Relaxed surfaces of Ta2Ti2O9 (I41/amd)

Miller indices refer to the conventional cell with roughly a = 3.8 Å, c = 44.5 Å. A slab's termination, or an adsorbate's site, needn't be the most stable one. Unless it was free, the lattice is the bulk crystal's, which may come from another functional.

A (001) slab (18 O, 4 Ta and 4 Ti atoms), relaxed in r2SCAN with the first 16 atoms held:
26
Lattice="3.8327 0 0 0 3.8327 0 0 0 35.7527" pbc="T T F"
O 1.916 1.916 12.208
O 0 0 12.726
Ta 0 1.916 12.727
O 0 1.916 14.635
Ta 0 1.916 16.543
O 1.916 1.916 16.545
O 0 0 17.063
O 0 1.916 18.69
Ti 0 0 19.099
O 1.916 0 19.472
O 0 0 21.039
Ti 1.916 0 21.411
O 1.916 1.916 21.821
O 1.916 0 23.448
O 0 1.916 23.966
Ta 1.916 1.916 23.967
O 0.174 0 7.368
Ti 1.817 0 7.906
O 2.07 1.916 8.231
O 1.82 0 9.807
Ti 2.018 1.916 10.158
O 3.814 1.916 10.58
O 1.916 1.916 25.874
Ta 1.916 1.916 27.753
O 1.922 0 28.1
O 0.004 1.916 28.149

A (101) slab (54 O, 12 Ta and 12 Ti atoms), relaxed in r2SCAN with the first 28 atoms held:
78
Lattice="3.8327 0 0 -1.9164 22.5617 0 0 0 26.0907" pbc="T T F"
O 0 3.715 11.003
O 1.916 6.834 11.269
O 0 8.971 11.451
Ta 1.916 8.973 11.451
O 1.916 10.874 11.613
Ta 1.916 12.775 11.775
O 0 13.293 11.819
O 1.916 14.914 11.958
Ti 0 15.322 11.992
O 0 17.254 12.157
O 1.916 20.171 12.406
O 0 1.93 12.774
Ti 0 3.959 12.947
O 1.916 4.331 12.979
O 0 5.892 13.112
Ti 1.916 6.263 13.144
O 1.916 8.292 13.317
O 1.916 12.614 13.685
O 0 15.53 13.934
Ti 0 17.463 14.098
O 1.916 17.87 14.133
O 0 19.492 14.271
Ta 1.916 20.01 14.315
O 1.916 21.911 14.477
Ta 0 1.25 14.639
O 1.916 1.251 14.64
O 0 3.389 14.822
O 1.916 6.508 15.088
O 0 9.218 7.154
O 1.916 11.194 7.372
O 1.916 7.232 7.589
Ta 1.916 9.142 7.628
O 0 13.411 7.578
Ta 1.916 12.978 7.935
O 1.916 15.089 7.878
Ti 0 15.621 8.292
O 0 17.341 8.29
O 1.916 20.465 8.498
O 0 2.317 8.945
O 1.916 4.557 8.963
Ti 0 4.074 9.278
O 0 6.15 9.324
Ti 1.916 6.434 9.271
O 1.916 8.975 9.445
O 1.916 12.825 9.709
O 0 15.66 10.086
Ti 0 17.797 10.214
O 1.916 18.071 10.228
Ta 1.916 20.286 10.216
O 0 19.688 10.385
O 1.916 22.208 10.586
Ta 0 1.484 10.742
O 1.916 1.635 10.866
O 0 8.588 15.225
Ta 1.916 8.739 15.349
O 1.916 10.576 15.505
O 0 13.096 15.705
Ta 1.916 12.498 15.875
O 1.916 14.714 15.863
Ti 0 14.988 15.877
O 0 17.125 16.005
O 1.916 19.96 16.382
O 0 1.248 16.646
Ti 0 3.789 16.82
O 1.916 4.073 16.767
Ti 1.916 6.149 16.813
O 0 5.666 17.128
O 1.916 7.906 17.146
O 1.916 12.32 17.593
O 0 15.443 17.8
Ti 0 17.163 17.799
O 1.916 17.695 18.213
Ta 1.916 19.806 18.155
Ta 0 1.08 18.463
O 0 2.991 18.501
O 0 19.374 18.513
O 1.916 21.59 18.719
O 1.916 1.005 18.936

A (103) slab (54 O, 12 Ta and 12 Ti atoms), relaxed in r2SCAN with the first 28 atoms held:
78
Lattice="3.8327 0 0 -1.9164 23.2036 0 0 0 26.0575" pbc="T T F"
O 1.916 11.315 11.181
O 1.916 18.98 11.163
O 1.916 5.062 11.56
O 0 14.151 11.906
O 0 7.141 12.092
Ta 1.916 7.142 12.092
O 1.916 23.181 12.238
Ti 0 16.03 12.387
O 1.916 16.426 12.488
O 1.916 8.99 12.565
Ti 0 1.951 12.742
O 1.916 2.312 12.835
O 0 18.003 12.891
Ta 1.916 10.839 13.037
Ta 1.916 18.506 13.02
O 0 3.83 13.223
O 0 11.342 13.166
Ti 1.916 4.191 13.315
O 1.916 20.355 13.493
O 1.916 12.919 13.569
Ti 0 13.315 13.671
O 1.916 6.164 13.82
O 0 22.205 13.966
Ta 1.916 22.203 13.966
O 0 15.194 14.151
O 0 1.079 14.498
O 1.916 10.365 14.894
O 1.916 18.03 14.876
O 1.916 19.927 7.354
O 0 8.158 7.91
O 1.916 6.11 7.954
O 0 15.164 8.22
Ta 1.916 7.952 8.352
O 0 1.071 8.568
O 1.916 10.036 8.599
O 1.916 17.306 8.599
Ti 0 16.963 8.811
O 1.916 3.26 8.964
Ta 1.916 19.489 9.027
O 0 18.879 9.126
Ti 0 2.742 9.195
O 0 12.186 9.152
Ta 1.916 11.7 9.43
O 0 4.796 9.514
Ti 1.916 5.07 9.54
O 1.916 13.748 9.676
O 1.916 21.34 9.697
Ti 0 14.293 9.769
O 1.916 7.413 10.105
Ta 1.916 23.115 10.173
O 1.916 0.071 10.314
O 0 16.139 10.436
O 0 2.136 10.851
O 1.916 4.006 15.206
O 0 13.206 15.622
O 0 6.07 15.743
Ta 1.916 6.23 15.884
O 1.916 21.933 15.953
Ti 0 15.052 16.288
O 1.916 8.005 16.361
O 1.916 15.598 16.381
Ti 0 1.072 16.518
O 1.916 1.345 16.543
Ta 1.916 17.646 16.628
Ti 1.916 3.4 16.863
O 0 10.466 16.932
O 0 17.159 16.905
Ta 1.916 9.856 17.03
O 0 2.881 17.094
Ti 0 12.382 17.246
O 1.916 5.071 17.49
O 1.916 12.039 17.458
O 1.916 19.309 17.459
Ta 1.916 21.393 17.706
O 0 14.181 17.837
O 0 0.031 18.104
O 0 21.187 18.148
O 1.916 9.418 18.703

A (105) slab (54 O, 12 Ta and 12 Ti atoms), relaxed in r2SCAN:
78
Lattice="3.8327 0 0 -1.9164 24.437 0 0 0 24.942" pbc="T T F"
O 0 19.573 7.219
O 1.916 14.349 7.283
O 0 0.193 7.775
Ti 0 14.473 7.751
Ta 1.916 19.776 7.81
O 1.916 5.206 7.896
O 0 7.175 8.235
O 1.916 11.444 8.189
O 1.916 21.536 8.291
O 0 16.155 8.37
O 1.916 2.251 8.512
Ti 0 1.787 8.737
Ta 1.916 7.065 8.697
Ti 1.916 4.074 9.241
O 0 23.156 9.245
Ta 1.916 23.335 9.164
O 0 3.672 9.287
O 1.916 8.855 9.277
O 1.916 18.915 9.33
O 0 13.985 9.512
Ta 1.916 10.752 9.778
O 0 0.761 10.189
Ti 0 15.836 10.193
O 1.916 6.064 10.275
O 0 11.093 10.264
O 1.916 16.222 10.453
O 1.916 12.539 10.97
O 0 17.731 11.018
Ti 0 12.849 11.213
O 1.916 22.941 11.192
O 1.916 3.674 11.302
Ta 1.916 18.053 11.431
O 1.916 9.767 11.837
O 1.916 19.965 11.809
O 0 14.717 11.873
O 0 5.604 12.13
Ti 0 0.271 12.221
O 1.916 0.681 12.177
Ta 1.916 5.626 12.285
Ti 1.916 2.555 12.721
Ta 1.916 21.637 12.657
O 0 2.145 12.765
O 0 21.659 12.812
O 1.916 7.298 13.133
O 0 12.546 13.069
O 1.916 17.495 13.105
Ta 1.916 9.21 13.511
O 1.916 23.589 13.64
Ti 0 14.414 13.729
O 1.916 4.321 13.75
O 0 9.532 13.924
O 1.916 14.724 13.972
O 1.916 11.041 14.489
Ti 0 11.427 14.749
O 0 16.17 14.678
O 1.916 21.198 14.667
O 1.916 2.065 14.753
Ta 1.916 16.511 15.164
O 0 13.277 15.43
O 1.916 8.348 15.612
O 0 4.107 15.697
O 1.916 18.408 15.665
Ti 1.916 23.189 15.701
O 0 23.59 15.655
Ta 1.916 3.928 15.778
Ti 1.916 1.039 16.205
Ta 1.916 20.198 16.245
O 0 0.575 16.43
O 0 11.108 16.572
O 1.916 5.727 16.651
O 0 20.088 16.707
O 1.916 15.819 16.753
O 1.916 22.057 17.046
Ta 1.916 7.486 17.132
O 1.916 2.633 17.167
Ti 0 12.79 17.191
O 0 7.689 17.723
O 1.916 12.914 17.659

A (103) slab (108 O, 24 Ta and 24 Ti atoms), relaxed in r2SCAN with the first 56 atoms held:
156
Lattice="7.6655 0 0 -1.9164 23.2036 0 0 0 26.0575" pbc="T T F"
O 1.916 11.315 11.181
O 5.749 11.315 11.181
O 1.916 18.98 11.163
O 5.749 18.98 11.163
O 1.916 5.062 11.56
O 5.749 5.062 11.56
O 0 14.151 11.906
O 3.833 14.151 11.906
O 0 7.141 12.092
Ta 1.916 7.142 12.092
O 3.833 7.141 12.092
Ta 5.749 7.142 12.092
O 1.916 23.181 12.238
O 5.749 23.181 12.238
Ti 0 16.03 12.387
Ti 3.833 16.03 12.387
O 1.916 16.426 12.488
O 5.749 16.426 12.488
O 1.916 8.99 12.565
O 5.749 8.99 12.565
Ti 0 1.951 12.742
Ti 3.833 1.951 12.742
O 1.916 2.312 12.835
O 5.749 2.312 12.835
O 0 18.003 12.891
O 3.833 18.003 12.891
Ta 1.916 10.839 13.037
Ta 5.749 10.839 13.037
Ta 1.916 18.506 13.02
Ta 5.749 18.506 13.02
O 0 3.83 13.223
O 3.833 3.83 13.223
O 0 11.342 13.166
O 3.833 11.342 13.166
Ti 1.916 4.191 13.315
Ti 5.749 4.191 13.315
O 1.916 20.355 13.493
O 5.749 20.355 13.493
O 1.916 12.919 13.569
O 5.749 12.919 13.569
Ti 0 13.315 13.671
Ti 3.833 13.315 13.671
O 1.916 6.164 13.82
O 5.749 6.164 13.82
O 0 22.205 13.966
Ta 1.916 22.203 13.966
O 3.833 22.205 13.966
Ta 5.749 22.203 13.966
O 0 15.194 14.151
O 3.833 15.194 14.151
O 0 1.079 14.498
O 3.833 1.079 14.498
O 1.916 10.365 14.894
O 5.749 10.365 14.894
O 1.916 18.03 14.876
O 5.749 18.03 14.876
O 5.749 19.945 7.329
O 5.748 12.056 7.358
O 5.743 6.017 7.948
O 0.007 8.086 7.895
O 3.825 8.089 7.895
O 1.921 6.07 7.994
O 0.003 15.184 8.239
O 3.834 15.183 8.239
Ta 1.918 7.954 8.359
Ta 5.749 7.952 8.376
O 0.004 1.014 8.579
O 3.829 1.008 8.557
O 1.916 10.016 8.628
O 1.916 17.409 8.606
O 5.749 17.357 8.635
Ti -0.028 16.875 8.802
Ti 3.856 16.873 8.802
O 1.916 3.206 8.946
O 5.749 3.196 8.939
O 5.748 9.787 8.87
O 0.062 18.993 8.99
O 3.77 18.995 8.991
Ta 5.749 19.503 9.006
Ta 5.747 11.717 9.062
Ti -0.016 2.72 9.187
Ti 3.85 2.739 9.192
O 0.052 12.268 9.258
O 3.776 12.272 9.258
Ta 1.914 11.708 9.434
Ta 1.916 19.369 9.405
O 0.003 4.721 9.52
O 3.83 4.702 9.528
Ti 1.908 5.034 9.525
Ti 5.753 5.087 9.499
O 1.915 21.265 9.451
O 5.751 21.319 9.692
O 1.907 13.809 9.759
O 5.743 13.817 9.778
Ti 0.005 14.217 9.85
Ti 3.886 14.216 9.853
O 5.75 7.221 10.094
O 1.916 7.417 10.113
Ta 1.916 23.108 10.124
Ta 5.75 23.103 10.184
O 0.015 23.131 10.321
O 3.817 23.129 10.316
O 0.011 16.187 10.456
O 3.833 16.187 10.457
O 3.838 2.04 10.818
O -0.005 2.078 10.839
O 1.921 4.064 15.218
O 5.744 4.102 15.24
O -0.011 13.158 15.601
O 3.833 13.158 15.6
O -0.015 6.214 15.737
O 3.848 6.216 15.741
Ta 1.915 6.242 15.873
Ta 5.75 6.237 15.933
O 5.749 21.929 15.945
O 1.915 22.124 15.964
Ti -0.005 15.128 16.208
Ti 3.78 15.129 16.205
O 1.922 15.528 16.28
O 5.758 15.536 16.298
O 1.915 8.026 16.365
Ti 0.008 1.108 16.532
O 1.913 1.421 16.537
O 5.752 1.439 16.529
Ti 3.828 1.055 16.559
O 5.751 8.081 16.607
Ta 5.751 17.637 16.623
Ta 5.749 9.976 16.653
O -0.052 17.077 16.799
O 3.89 17.073 16.799
Ti 1.932 3.421 16.871
Ti 5.732 3.402 16.866
Ta 1.919 17.628 16.996
O 0 2.935 17.112
O 3.833 2.946 17.118
Ta 1.917 9.842 17.052
O -0.062 10.352 17.067
O 3.896 10.351 17.067
O 1.918 19.559 17.187
Ti 0.028 12.47 17.255
Ti 3.81 12.472 17.256
O 1.916 11.988 17.423
O 5.75 19.329 17.43
O 1.913 5.128 17.479
O 5.753 5.134 17.501
O 5.749 11.937 17.451
Ta 1.916 21.393 17.682
Ta 5.748 21.391 17.699
O -0.003 14.161 17.818
O 3.831 14.162 17.818
O -0.004 0.071 18.064
O 3.838 0.124 18.11
O -0.007 21.259 18.163
O 3.84 21.256 18.163
O 1.917 9.4 18.729
O 1.918 17.289 18.7
